Relaxed structures from a DFT study of the asymmetric 46.8° grain boundary (1 -12 8)/(14 -3 2) (Σ19) in bcc Mo

They can include metastable forms and reference structures, such as a clean host or a free molecule. Learned potentials proposed many of the starting structures, and made any amorphous part.

A form of the boundary (Mo274), relaxed in r2SCAN:
274
Lattice="11.3603 0 -0.0115 -4.3693 12.6334 -0.0029 4.3347 3.4981 30.3622" pbc="T T T"
Mo -1.1 3.951 0.041
Mo -3.279 11.835 0.166
Mo -1.089 7.096 0.281
Mo 1.105 2.346 0.413
Mo -1.1 10.237 0.503
Mo 1.09 5.495 0.607
Mo 3.284 0.748 0.743
Mo 1.076 8.637 0.819
Mo 3.285 3.886 0.948
Mo 1.08 11.779 1.027
Mo 3.273 7.025 1.148
Mo 5.469 2.29 1.28
Mo 3.247 10.168 1.326
Mo 5.46 5.415 1.471
Mo 7.635 0.673 1.566
Mo 5.456 8.551 1.664
Mo 7.649 3.815 1.78
Mo 5.454 11.705 1.854
Mo 7.671 6.96 2.022
Mo 9.837 2.221 2.112
Mo 7.653 10.104 2.226
Mo 9.825 5.375 2.313
Mo 0.692 0.637 2.489
Mo 0.641 3.761 2.643
Mo -1.527 8.523 2.612
Mo -1.532 11.68 2.816
Mo 0.62 6.925 2.895
Mo 2.854 2.158 3.087
Mo 0.615 10.055 3.109
Mo 2.841 5.312 3.208
Mo 5.023 0.609 3.341
Mo 2.783 8.446 3.413
Mo 5.012 3.713 3.588
Mo 2.794 11.584 3.587
Mo 5.048 6.798 3.759
Mo 7.235 2.08 3.878
Mo 4.983 9.923 3.853
Mo 7.233 5.237 4.013
Mo 5.059 13.083 4.094
Mo 7.238 8.341 4.28
Mo 9.392 3.603 4.373
Mo 7.228 11.492 4.393
Mo 0.22 2.027 4.822
Mo 0.101 5.163 4.838
Mo 9.394 6.818 4.786
Mo -1.991 10.007 4.966
Mo 2.355 3.653 5.213
Mo 0.141 8.334 5.316
Mo 0.225 11.66 5.293
Mo 2.421 6.776 5.423
Mo -2.023 13.187 5.38
Mo 2.24 9.877 5.715
Mo 4.701 2.059 5.793
Mo 4.567 8.122 5.92
Mo 4.547 11.368 5.939
Mo 2.447 13.01 5.941
Mo 6.909 3.723 6.005
Mo 4.566 5.102 6.008
Mo 9.16 1.715 6.398
Mo 6.653 9.636 6.412
Mo 7.353 6.506 6.48
Mo 6.894 12.213 6.887
Mo 9.734 4.133 7.149
Mo 1.156 5.465 7.094
Mo 8.787 8.644 7.272
Mo -0.298 10.441 7.329
Mo 2.857 3.058 7.609
Mo 1.6 8.16 7.84
Mo 4.119 9.842 7.794
Mo 11.632 1.757 7.853
Mo 7.076 2.226 7.931
Mo 0.113 13.159 8.015
Mo 10.185 6.51 8.092
Mo 5.832 7.405 8.203
Mo 3.314 5.698 8.484
Mo -2.443 11.565 8.482
Mo 4.575 12.506 8.463
Mo 7.553 4.824 8.644
Mo 1.908 10.721 8.85
Mo 0.628 3.987 9.032
Mo 4.953 3.135 9.085
Mo 6.387 9.907 9.095
Mo -0.655 8.933 9.286
Mo 9.363 2.331 9.388
Mo 2.386 1.387 9.548
Mo 8.055 7.304 9.621
Mo 3.674 8.146 9.568
Mo 2.33 13.178 9.808
Mo 1.07 6.471 9.933
Mo 6.767 12.421 9.953
Mo 5.421 5.611 10.133
Mo -0.259 11.5 10.189
Mo 9.763 4.796 10.294
Mo 4.123 10.72 10.538
Mo 2.826 3.935 10.586
Mo 8.504 9.82 10.61
Mo 7.159 3.092 10.791
Mo 1.503 8.986 10.903
Mo 11.544 2.259 10.991
Mo 4.547 1.388 11.171
Mo 5.885 8.149 11.158
Mo 10.236 7.275 11.287
Mo 4.566 13.195 11.451
Mo 3.25 6.437 11.562
Mo 8.935 12.335 11.607
Mo 7.61 5.595 11.731
Mo 1.919 11.498 11.873
Mo 0.623 4.757 11.99
Mo 6.318 10.66 12.073
Mo 4.994 3.897 12.181
Mo -0.69 9.791 12.282
Mo 9.356 3.069 12.405
Mo 3.685 8.959 12.548
Mo 2.373 2.204 12.607
Mo 8.057 8.102 12.711
Mo 2.368 13.997 12.833
Mo 1.056 7.251 12.963
Mo 6.746 13.157 13.042
Mo 5.435 6.403 13.176
Mo -0.258 12.302 13.264
Mo 9.796 5.558 13.365
Mo 4.123 11.467 13.518
Mo 2.807 4.713 13.619
Mo 8.49 10.609 13.687
Mo 7.176 3.869 13.82
Mo 1.495 9.768 13.942
Mo 11.552 3.024 14.042
Mo 4.552 2.175 14.249
Mo 5.87 8.924 14.16
Mo 10.237 8.068 14.357
Mo 4.557 13.973 14.479
Mo 3.245 7.226 14.601
Mo 8.926 13.117 14.687
Mo 7.613 6.377 14.782
Mo 1.93 12.272 14.916
Mo 11.988 5.536 15.033
Mo 6.304 11.432 15.127
Mo 4.991 4.682 15.242
Mo -0.692 10.578 15.335
Mo 9.365 3.842 15.453
Mo 3.682 9.737 15.586
Mo 2.369 2.997 15.681
Mo 8.05 8.888 15.768
Mo 6.739 2.141 15.89
Mo 1.058 8.046 16.011
Mo 6.743 13.939 16.12
Mo 5.425 7.19 16.208
Mo -0.257 13.09 16.327
Mo 9.8 6.346 16.427
Mo 4.12 12.245 16.549
Mo 2.805 5.505 16.682
Mo 8.489 11.401 16.75
Mo 7.172 4.647 16.851
Mo 1.5 10.556 17.003
Mo 11.553 3.812 17.104
Mo 5.86 9.711 17.193
Mo 4.549 2.957 17.326
Mo 10.239 8.863 17.405
Mo 8.927 2.117 17.535
Mo 3.238 8.012 17.658
Mo 7.61 7.155 17.821
Mo 8.922 13.91 17.761
Mo 1.939 13.045 17.964
Mo 11.985 6.323 18.087
Mo 6.301 12.217 18.187
Mo 4.977 5.454 18.296
Mo 10.672 11.357 18.379
Mo 9.376 4.616 18.495
Mo 3.685 10.519 18.638
Mo 2.361 3.779 18.762
Mo 8.045 9.677 18.806
Mo 6.729 2.919 18.918
Mo 1.059 8.839 19.081
Mo 5.41 7.965 19.211
Mo 6.748 14.726 19.198
Mo -0.249 13.855 19.378
Mo 9.792 7.128 19.465
Mo 4.136 13.022 19.578
Mo 7.172 5.394 19.831
Mo 2.791 6.294 19.759
Mo 8.469 12.179 19.783
Mo 1.532 11.317 20.075
Mo 11.554 4.614 20.18
Mo 5.875 10.503 20.235
Mo 4.528 3.693 20.416
Mo 10.225 9.643 20.436
Mo 8.965 2.936 20.56
Mo 3.24 8.809 20.747
Mo 7.621 7.968 20.801
Mo 8.91 14.727 20.82
Mo 1.932 13.783 20.981
Mo 11.95 7.181 21.082
Mo 4.908 6.207 21.273
Mo 10.667 12.127 21.337
Mo 6.342 12.979 21.284
Mo 9.387 5.393 21.518
Mo 3.743 11.29 21.724
Mo 6.72 3.608 21.906
Mo 13.738 4.549 21.887
Mo 7.981 10.416 21.885
Mo 5.463 8.709 22.166
Mo 1.11 9.604 22.276
Mo 11.182 2.954 22.353
Mo 4.219 13.888 22.437
Mo 9.695 7.954 22.528
Mo -0.337 14.357 22.515
Mo 7.176 6.272 22.575
Mo 8.439 13.056 22.76
Mo 11.594 5.673 23.039
Mo 2.508 7.47 23.096
Mo 1.561 11.981 23.22
Mo 10.139 10.649 23.275
Mo 4.401 3.901 23.482
Mo 3.942 9.608 23.888
Mo 4.642 6.478 23.957
Mo 2.135 14.399 23.97
Mo 8.848 3.104 24.427
Mo 6.748 4.746 24.429
Mo 6.728 7.992 24.448
Mo 6.729 11.012 24.361
Mo 4.386 12.391 24.364
Mo 6.594 14.055 24.575
Mo 9.055 6.237 24.654
Mo 8.874 9.338 24.945
Mo 13.319 2.927 24.989
Mo 11.07 4.454 25.075
Mo 11.154 7.78 25.053
Mo 8.94 12.461 25.156
Mo 13.286 6.107 25.403
Mo 11.194 10.95 25.53
Mo 11.075 14.087 25.547
Mo 1.901 9.296 25.583
Mo 4.067 4.622 25.976
Mo 1.903 12.511 25.995
Mo 4.057 7.773 26.088
Mo 6.236 3.031 26.275
Mo 4.062 10.877 26.355
Mo 6.312 6.191 26.516
Mo 4.06 14.034 26.49
Mo 6.247 9.316 26.61
Mo 8.501 4.53 26.782
Mo 6.283 12.401 26.78
Mo 8.512 7.668 26.956
Mo 6.272 15.505 27.028
Mo 8.454 10.802 27.161
Mo 10.68 6.059 27.259
Mo 8.441 13.956 27.281
Mo 10.676 9.189 27.474
Mo 12.827 4.433 27.552
Mo 10.654 12.353 27.726
Mo 12.822 7.591 27.757
Mo 10.603 15.477 27.88
Mo 3.642 6.01 28.143
Mo 1.47 10.739 28.055
Mo 3.624 9.154 28.347
Mo 1.459 13.893 28.256
Mo 5.841 4.409 28.515
Mo 3.646 12.299 28.589
Mo 5.839 7.563 28.704
Mo 3.66 15.441 28.802
Mo 5.835 10.699 28.897
Mo 8.048 5.946 29.042
Mo 5.826 13.824 29.089
Mo 8.022 9.089 29.221
Mo 10.216 4.335 29.342
Mo 8.01 12.228 29.421
Mo 10.219 7.477 29.549
Mo 8.011 15.365 29.626
Mo 10.205 10.619 29.762
Mo 12.395 5.877 29.865
Mo 10.19 13.768 29.956
Mo 12.384 9.018 30.087
Mo 14.574 4.279 30.203
Mo 12.395 12.163 30.328

A form of the boundary (Mo274), relaxed in r2SCAN:
274
Lattice="11.3603 0 -0.0103 -4.3693 12.6334 -0.0051 4.3464 3.4947 30.3586" pbc="T T T"
Mo -1.106 3.951 0.042
Mo -3.276 11.838 0.168
Mo -1.089 7.095 0.282
Mo 1.109 2.346 0.416
Mo -1.095 10.237 0.495
Mo 1.09 5.496 0.611
Mo 3.293 0.749 0.745
Mo 1.069 8.638 0.811
Mo 3.289 3.887 0.954
Mo 1.085 11.778 1.028
Mo 3.274 7.031 1.144
Mo 5.467 2.285 1.287
Mo 3.24 10.169 1.323
Mo 5.456 5.411 1.47
Mo 7.63 0.675 1.57
Mo 5.454 8.551 1.652
Mo 7.647 3.803 1.796
Mo 5.456 11.707 1.843
Mo 7.669 6.96 2.009
Mo 9.841 2.221 2.116
Mo 7.658 10.106 2.216
Mo 9.822 5.376 2.311
Mo 0.697 0.641 2.483
Mo 0.641 3.757 2.645
Mo -1.525 8.529 2.612
Mo -1.53 11.682 2.805
Mo 0.62 6.923 2.891
Mo 2.854 2.158 3.091
Mo 0.615 10.05 3.114
Mo 2.84 5.307 3.206
Mo 5.046 0.629 3.351
Mo 2.778 8.443 3.399
Mo 5.022 3.713 3.604
Mo 2.781 11.582 3.606
Mo 5.039 6.801 3.747
Mo 4.99 9.91 3.825
Mo 7.235 2.087 3.916
Mo 7.227 5.258 4.001
Mo 9.415 0.468 4.065
Mo 7.235 8.342 4.263
Mo 9.383 3.589 4.378
Mo 7.243 11.502 4.38
Mo 0.092 5.155 4.839
Mo 9.393 6.811 4.773
Mo 0.214 2.035 4.857
Mo -2.005 10.001 4.969
Mo 2.362 3.665 5.198
Mo 0.172 11.703 5.249
Mo 0.132 8.321 5.315
Mo 2.417 6.774 5.413
Mo -2.038 13.196 5.383
Mo 2.239 9.854 5.712
Mo 4.722 2.071 5.832
Mo 4.561 8.114 5.912
Mo 4.615 11.394 5.867
Mo 6.925 3.795 5.994
Mo 4.558 5.106 6.01
Mo 9.19 1.675 6.399
Mo 6.643 9.606 6.395
Mo 7.39 6.524 6.49
Mo 2.319 12.388 6.775
Mo 6.948 12.13 6.916
Mo 9.728 4.093 7.144
Mo 1.158 5.464 7.089
Mo 8.794 8.66 7.287
Mo -0.261 10.468 7.303
Mo 2.856 3.061 7.581
Mo 4.127 9.897 7.747
Mo 7.093 2.181 7.839
Mo 1.602 8.145 7.843
Mo 11.615 1.708 7.88
Mo 0.129 13.164 8.02
Mo 10.187 6.505 8.084
Mo 5.84 7.404 8.198
Mo 3.317 5.695 8.479
Mo -2.398 11.555 8.512
Mo 4.595 12.478 8.468
Mo 7.557 4.81 8.639
Mo 1.922 10.707 8.861
Mo 0.621 3.975 9.016
Mo 4.967 3.126 9.063
Mo 6.388 9.908 9.091
Mo -0.636 8.933 9.278
Mo 9.36 2.321 9.381
Mo 3.682 8.155 9.548
Mo 2.385 1.394 9.553
Mo 8.061 7.298 9.613
Mo 2.345 13.195 9.83
Mo 1.079 6.463 9.927
Mo 6.774 12.412 9.968
Mo 5.428 5.608 10.122
Mo -0.251 11.5 10.212
Mo 9.772 4.79 10.285
Mo 4.136 10.714 10.545
Mo 2.836 3.931 10.572
Mo 8.516 9.818 10.608
Mo 7.164 3.082 10.762
Mo 1.51 8.968 10.918
Mo 11.55 2.257 10.989
Mo 4.551 1.386 11.161
Mo 5.891 8.146 11.151
Mo 10.239 7.27 11.279
Mo 4.573 13.194 11.449
Mo 3.261 6.431 11.552
Mo 8.941 12.331 11.618
Mo 7.615 5.591 11.724
Mo 1.928 11.488 11.877
Mo 0.629 4.754 11.98
Mo 6.33 10.651 12.079
Mo 5.001 3.893 12.17
Mo -0.685 9.782 12.284
Mo 9.359 3.065 12.4
Mo 3.696 8.95 12.546
Mo 2.38 2.205 12.611
Mo 8.065 8.092 12.706
Mo 2.373 13.998 12.84
Mo 1.066 7.25 12.952
Mo 6.754 13.156 13.05
Mo 5.442 6.399 13.168
Mo -0.25 12.3 13.273
Mo 9.806 5.554 13.358
Mo 4.13 11.466 13.523
Mo 2.813 4.71 13.611
Mo 8.497 10.605 13.69
Mo 7.183 3.865 13.81
Mo 1.504 9.767 13.946
Mo 11.559 3.018 14.035
Mo 4.559 2.168 14.24
Mo 5.876 8.922 14.159
Mo 10.245 8.064 14.357
Mo 4.564 13.97 14.475
Mo 3.253 7.223 14.598
Mo 8.932 13.113 14.687
Mo 7.618 6.375 14.777
Mo 1.939 12.267 14.918
Mo 11.994 5.53 15.031
Mo 6.312 11.429 15.132
Mo 4.998 4.677 15.233
Mo -0.684 10.576 15.334
Mo 9.371 3.839 15.447
Mo 3.692 9.732 15.587
Mo 2.377 2.993 15.678
Mo 8.057 8.883 15.767
Mo 6.746 2.137 15.89
Mo 1.065 8.042 16.008
Mo 6.751 13.938 16.125
Mo 5.434 7.185 16.206
Mo -0.249 13.088 16.33
Mo 9.806 6.339 16.419
Mo 4.127 12.242 16.555
Mo 2.813 5.501 16.675
Mo 7.18 4.64 16.842
Mo 8.497 11.397 16.754
Mo 1.504 10.553 17.007
Mo 11.56 3.806 17.092
Mo 5.868 9.707 17.197
Mo 4.556 2.951 17.315
Mo 10.244 8.856 17.413
Mo 8.937 2.109 17.525
Mo 3.245 8.014 17.659
Mo 7.614 7.156 17.819
Mo 8.93 13.901 17.754
Mo 1.951 13.041 17.965
Mo 11.995 6.324 18.081
Mo 6.309 12.213 18.195
Mo 4.98 5.455 18.286
Mo 10.681 11.353 18.385
Mo 9.382 4.619 18.488
Mo 3.695 10.516 18.641
Mo 2.369 3.775 18.747
Mo 8.049 9.675 18.813
Mo 6.737 2.912 18.916
Mo 1.071 8.837 19.085
Mo 5.419 7.96 19.214
Mo 6.759 14.72 19.204
Mo 9.8 7.138 19.447
Mo -0.24 13.849 19.376
Mo 4.146 13.025 19.603
Mo 7.174 5.392 19.82
Mo 2.794 6.289 19.757
Mo 8.474 12.176 19.793
Mo 1.538 11.317 20.08
Mo 11.561 4.606 20.153
Mo 5.882 10.498 20.243
Mo 4.536 3.695 20.397
Mo 10.231 9.643 20.438
Mo 8.965 2.911 20.535
Mo 7.627 7.952 20.817
Mo 3.249 8.809 20.752
Mo 8.925 14.713 20.812
Mo 1.95 13.785 20.984
Mo 11.946 7.173 21.087
Mo 4.922 6.198 21.274
Mo 10.689 12.131 21.349
Mo 6.343 12.98 21.302
Mo 9.388 5.399 21.504
Mo 3.753 11.297 21.726
Mo 6.715 3.628 21.897
Mo 13.708 4.551 21.853
Mo 7.993 10.412 21.886
Mo 5.47 8.702 22.167
Mo 11.181 2.943 22.345
Mo 1.123 9.602 22.281
Mo 9.708 7.961 22.522
Mo 4.217 13.925 22.526
Mo -0.305 14.399 22.485
Mo 7.183 6.209 22.618
Mo 8.454 13.045 22.784
Mo 11.571 5.638 23.062
Mo 2.515 7.446 23.078
Mo 1.582 12.014 23.221
Mo 10.152 10.642 23.276
Mo 4.362 3.977 23.449
Mo 8.991 3.718 23.589
Mo 3.92 9.582 23.875
Mo 4.667 6.5 23.97
Mo 2.12 14.432 23.966
Mo 6.752 11 24.355
Mo 4.385 12.311 24.371
Mo 6.695 4.712 24.498
Mo 6.749 7.993 24.453
Mo 6.588 14.036 24.533
Mo 9.071 6.252 24.653
Mo 13.348 2.911 24.982
Mo 8.893 9.332 24.952
Mo 11.138 4.403 25.116
Mo 11.178 7.785 25.05
Mo 8.948 12.442 25.167
Mo 13.315 6.105 25.396
Mo 11.218 10.951 25.526
Mo 11.096 14.072 25.508
Mo 1.917 9.295 25.592
Mo 4.067 4.604 25.985
Mo 1.927 12.517 25.987
Mo 4.075 7.764 26.102
Mo 1.895 15.638 26.3
Mo 4.083 10.848 26.364
Mo 4.075 14.02 26.449
Mo 6.32 6.196 26.54
Mo 6.271 9.305 26.618
Mo 8.529 4.524 26.759
Mo 6.288 12.393 26.761
Mo 8.532 7.663 26.966
Mo 6.264 15.477 27.014
Mo 8.47 10.799 27.159
Mo 10.695 6.056 27.251
Mo 8.456 13.948 27.274
Mo 10.69 9.184 27.474
Mo 12.84 4.424 27.56
Mo 10.669 12.35 27.72
Mo 12.835 7.578 27.753
Mo 10.613 15.466 27.882
Mo 3.652 6 28.149
Mo 1.488 10.73 28.054
Mo 1.469 13.885 28.249
Mo 3.641 9.146 28.356
Mo 5.854 4.399 28.522
Mo 3.663 12.304 28.569
Mo 5.856 7.555 28.713
Mo 3.68 15.432 28.795
Mo 5.854 10.696 28.895
Mo 8.07 5.937 29.042
Mo 5.843 13.821 29.078
Mo 8.036 9.076 29.221
Mo 10.225 4.328 29.337
Mo 8.021 12.219 29.411
Mo 10.241 7.468 29.554
Mo 8.017 15.358 29.62
Mo 10.22 10.61 29.754
Mo 12.405 5.869 29.87
Mo 10.201 13.761 29.949
Mo 12.399 9.012 30.083
Mo 14.586 4.269 30.197
Mo 12.416 12.155 30.323

A form of the boundary (Mo272), relaxed in r2SCAN:
272
Lattice="11.3603 0 -0.0026 -4.3693 12.6334 0.0033 4.3786 3.6142 30.1552" pbc="T T T"
Mo -1.096 3.946 0.033
Mo -3.283 11.838 0.165
Mo -1.09 7.093 0.281
Mo 1.108 2.342 0.396
Mo -1.101 10.241 0.507
Mo 1.093 5.494 0.594
Mo 3.282 0.749 0.735
Mo 1.08 8.637 0.825
Mo 3.286 3.885 0.93
Mo 1.086 11.779 1.036
Mo 3.279 7.028 1.155
Mo 5.471 2.288 1.267
Mo 3.253 10.168 1.345
Mo 5.458 5.421 1.464
Mo 7.645 0.666 1.577
Mo 5.447 8.558 1.693
Mo 7.65 3.808 1.763
Mo 5.449 11.699 1.884
Mo 7.665 6.965 2.018
Mo 9.839 2.208 2.101
Mo 7.646 10.105 2.232
Mo 9.828 5.37 2.298
Mo 0.682 0.629 2.491
Mo 0.644 3.756 2.62
Mo -1.529 8.527 2.603
Mo -1.535 11.687 2.815
Mo 0.624 6.922 2.885
Mo 2.858 2.157 3.065
Mo 0.627 10.056 3.113
Mo 2.845 5.316 3.187
Mo 5.041 0.615 3.334
Mo 2.795 8.452 3.428
Mo 5.019 3.719 3.561
Mo 2.824 11.58 3.64
Mo 5.035 6.825 3.8
Mo 7.248 2.074 3.861
Mo 4.962 9.936 3.922
Mo 7.229 5.253 3.98
Mo 5.055 13.036 4.151
Mo 9.392 3.585 4.342
Mo 7.217 8.343 4.287
Mo 7.217 11.478 4.406
Mo 0.224 2.014 4.786
Mo 0.092 5.16 4.813
Mo 9.399 6.81 4.759
Mo -1.986 10.007 4.934
Mo 2.348 3.656 5.172
Mo 0.142 8.34 5.286
Mo 0.238 11.669 5.264
Mo 2.419 6.775 5.407
Mo -2.013 13.192 5.354
Mo 2.296 9.861 5.741
Mo 4.714 2.068 5.753
Mo 4.599 5.128 5.943
Mo 6.927 3.758 5.953
Mo 2.488 12.964 5.989
Mo 4.431 8.167 6.142
Mo 4.473 11.197 6.215
Mo 9.147 1.725 6.362
Mo 7.387 6.52 6.429
Mo 6.643 9.612 6.387
Mo 6.837 12.282 6.829
Mo 1.157 5.468 7.039
Mo 9.744 4.179 7.097
Mo 8.815 8.69 7.222
Mo -0.286 10.465 7.262
Mo 2.91 3.122 7.549
Mo 11.687 1.833 7.745
Mo 1.644 8.212 7.76
Mo 7.078 2.305 7.885
Mo 0.142 13.203 7.946
Mo 10.22 6.559 8.012
Mo 5.898 7.448 8.158
Mo 3.346 5.801 8.385
Mo -2.44 11.619 8.381
Mo 4.577 12.622 8.39
Mo 7.588 4.88 8.587
Mo 2.081 10.784 8.56
Mo 6.317 10.012 8.918
Mo 4.973 3.218 9.024
Mo 0.664 4.038 8.985
Mo -0.619 8.999 9.206
Mo 9.4 2.405 9.317
Mo 3.735 8.289 9.354
Mo 2.421 1.439 9.464
Mo 8.092 7.379 9.556
Mo 2.352 13.238 9.708
Mo 1.117 6.544 9.835
Mo 6.801 12.484 9.862
Mo 5.452 5.687 10.054
Mo -0.216 11.548 10.08
Mo 9.802 4.872 10.227
Mo 4.15 10.768 10.311
Mo 2.864 4.01 10.507
Mo 8.51 9.891 10.484
Mo 7.191 3.165 10.716
Mo 1.558 9.05 10.771
Mo 11.58 2.317 10.903
Mo 5.904 8.231 11.041
Mo 4.579 1.45 11.075
Mo 10.268 7.346 11.195
Mo 3.29 6.528 11.435
Mo 4.598 13.261 11.353
Mo 8.963 12.393 11.501
Mo 7.642 5.671 11.654
Mo 1.959 11.552 11.723
Mo 0.665 4.835 11.908
Mo 6.346 10.723 11.946
Mo 5.022 3.976 12.098
Mo -0.646 9.859 12.167
Mo 9.392 3.139 12.322
Mo 3.722 9.031 12.407
Mo 2.409 2.268 12.513
Mo 8.083 8.182 12.611
Mo 2.397 14.064 12.729
Mo 1.1 7.329 12.849
Mo 6.781 13.222 12.941
Mo 5.466 6.484 13.073
Mo -0.22 12.36 13.149
Mo 9.832 5.64 13.284
Mo 4.157 11.526 13.371
Mo 2.842 4.79 13.529
Mo 8.521 10.673 13.562
Mo 7.209 3.945 13.736
Mo 1.53 9.834 13.816
Mo 11.583 3.096 13.946
Mo 5.901 8.994 14.049
Mo 4.587 2.242 14.145
Mo 10.272 8.14 14.255
Mo 4.589 14.042 14.374
Mo 3.279 7.297 14.485
Mo 8.959 13.184 14.578
Mo 7.645 6.453 14.696
Mo 1.965 12.335 14.787
Mo 12.019 5.607 14.939
Mo 6.338 11.497 15.003
Mo 5.025 4.756 15.153
Mo -0.656 10.646 15.216
Mo 9.397 3.918 15.368
Mo 3.718 9.801 15.459
Mo 2.404 3.069 15.577
Mo 8.083 8.956 15.67
Mo 6.773 2.211 15.781
Mo 1.09 8.113 15.901
Mo 6.775 14.011 16.011
Mo 5.462 7.26 16.106
Mo -0.221 13.157 16.21
Mo 9.833 6.419 16.34
Mo 4.154 12.308 16.419
Mo 2.842 5.58 16.593
Mo 8.521 11.463 16.626
Mo 7.206 4.727 16.784
Mo 1.531 10.613 16.871
Mo 11.582 3.893 17.007
Mo 5.896 9.769 17.083
Mo 4.582 3.031 17.214
Mo 10.262 8.924 17.307
Mo 8.966 2.189 17.426
Mo 3.28 8.071 17.544
Mo 8.954 13.985 17.642
Mo 7.64 7.222 17.749
Mo 1.971 13.114 17.834
Mo 12.009 6.394 17.989
Mo 6.341 12.277 18.058
Mo 5.017 5.53 18.209
Mo 10.698 11.418 18.248
Mo 9.404 4.701 18.433
Mo 3.72 10.582 18.502
Mo 2.4 3.86 18.655
Mo 8.073 9.725 18.72
Mo 6.765 2.992 18.803
Mo 1.095 8.907 18.961
Mo 5.459 8.022 19.115
Mo 6.784 14.804 19.08
Mo -0.218 13.936 19.253
Mo 9.805 7.203 19.384
Mo 4.172 13.088 19.439
Mo 8.499 12.243 19.649
Mo 2.853 6.362 19.672
Mo 7.213 5.485 19.845
Mo 1.561 11.381 19.929
Mo 11.578 4.705 20.075
Mo 5.911 10.566 20.102
Mo 4.561 3.769 20.294
Mo 10.246 9.709 20.32
Mo 9.01 3.015 20.447
Mo 3.271 8.875 20.599
Mo 8.941 14.814 20.692
Mo 7.627 7.964 20.801
Mo 1.963 13.848 20.838
Mo 11.982 7.254 20.949
Mo 6.39 13.035 21.131
Mo 5.046 6.241 21.237
Mo 10.699 12.215 21.171
Mo 9.282 5.469 21.595
Mo 3.775 11.373 21.568
Mo 6.786 3.631 21.766
Mo 13.803 4.634 21.774
Mo 8.016 10.452 21.77
Mo 5.465 8.805 21.998
Mo 1.143 9.694 22.144
Mo 11.221 3.05 22.21
Mo 4.285 13.948 22.271
Mo 9.718 8.042 22.395
Mo -0.324 14.42 22.41
Mo 8.453 13.131 22.606
Mo 11.649 5.788 22.893
Mo 2.548 7.563 22.934
Mo 10.206 10.786 23.116
Mo 1.618 12.074 23.058
Mo 4.526 3.971 23.326
Mo 3.976 9.734 23.727
Mo 4.72 6.641 23.769
Mo 2.216 14.528 23.794
Mo 6.89 5.056 23.941
Mo 6.932 8.086 24.013
Mo 8.875 3.289 24.167
Mo 6.764 11.125 24.212
Mo 4.436 12.495 24.202
Mo 9.067 6.392 24.414
Mo 6.649 14.185 24.403
Mo 8.943 9.478 24.748
Mo 13.376 3.061 24.801
Mo 11.125 4.584 24.891
Mo 11.221 7.913 24.87
Mo 9.015 12.597 24.983
Mo 13.349 6.246 25.221
Mo 11.271 11.093 25.342
Mo 1.964 9.443 25.397
Mo 11.139 14.239 25.37
Mo 4.145 4.775 25.749
Mo 1.97 12.668 25.814
Mo 4.146 7.91 25.868
Mo 6.308 3.217 26.005
Mo 6.401 6.317 26.233
Mo 4.134 11 26.175
Mo 4.115 14.179 26.295
Mo 6.328 9.429 26.356
Mo 8.539 4.674 26.515
Mo 6.344 12.534 26.594
Mo 8.568 7.801 26.727
Mo 6.321 15.638 26.821
Mo 10.735 6.197 27.043
Mo 8.517 10.937 26.968
Mo 8.505 14.096 27.09
Mo 12.898 4.566 27.34
Mo 10.738 9.331 27.271
Mo 10.718 12.497 27.536
Mo 12.891 7.726 27.552
Mo 10.681 15.624 27.665
Mo 3.717 6.148 27.924
Mo 1.535 10.883 27.857
Mo 3.698 9.288 28.137
Mo 1.524 14.045 28.055
Mo 5.913 4.554 28.271
Mo 3.713 12.445 28.392
Mo 5.916 7.695 28.463
Mo 3.718 15.587 28.579
Mo 5.904 10.832 28.691
Mo 8.11 6.085 28.81
Mo 5.892 13.965 28.888
Mo 8.083 9.226 29
Mo 10.276 4.474 29.119
Mo 8.076 12.368 29.226
Mo 10.282 7.616 29.33
Mo 8.081 15.504 29.421
Mo 12.463 6.012 29.648
Mo 10.27 10.759 29.562
Mo 10.255 13.911 29.76
Mo 12.452 9.16 29.874
Mo 14.645 4.415 29.99
Mo 12.459 12.308 30.122
